Relaxed crystal structures

Zn2SnSiSb4 (I-4), relaxed in r2SCAN:
{"group": "I-4", "cell": {"a": 6.187, "c": 12.316}, "sites": [["Zn", "2a", 0, 0, 0], ["Zn", "2c", 0, 0.5, 0.25], ["Sn", "2b", 0, 0, 0.5], ["Si", "2d", 0, 0.5, 0.75], ["Sb", "8g", 0.2327, 0.24, 0.8686]]}

Zn2SnGeAs4 (I-4), relaxed in r2SCAN:
{"group": "I-4", "cell": {"a": 5.768, "c": 11.492}, "sites": [["Zn", "2a", 0, 0, 0], ["Zn", "2c", 0, 0.5, 0.25], ["Sn", "2b", 0, 0, 0.5], ["Ge", "2d", 0, 0.5, 0.75], ["As", "8g", 0.236, 0.2392, 0.8698]]}

Cd2SnSiAs4 (I-4), relaxed in r2SCAN:
{"group": "I-4", "cell": {"a": 6.025, "c": 11.506}, "sites": [["Cd", "2a", 0, 0, 0], ["Cd", "2c", 0, 0.5, 0.25], ["Sn", "2b", 0, 0, 0.5], ["Si", "2d", 0, 0.5, 0.75], ["As", "8g", 0.2302, 0.2726, 0.8667]]}
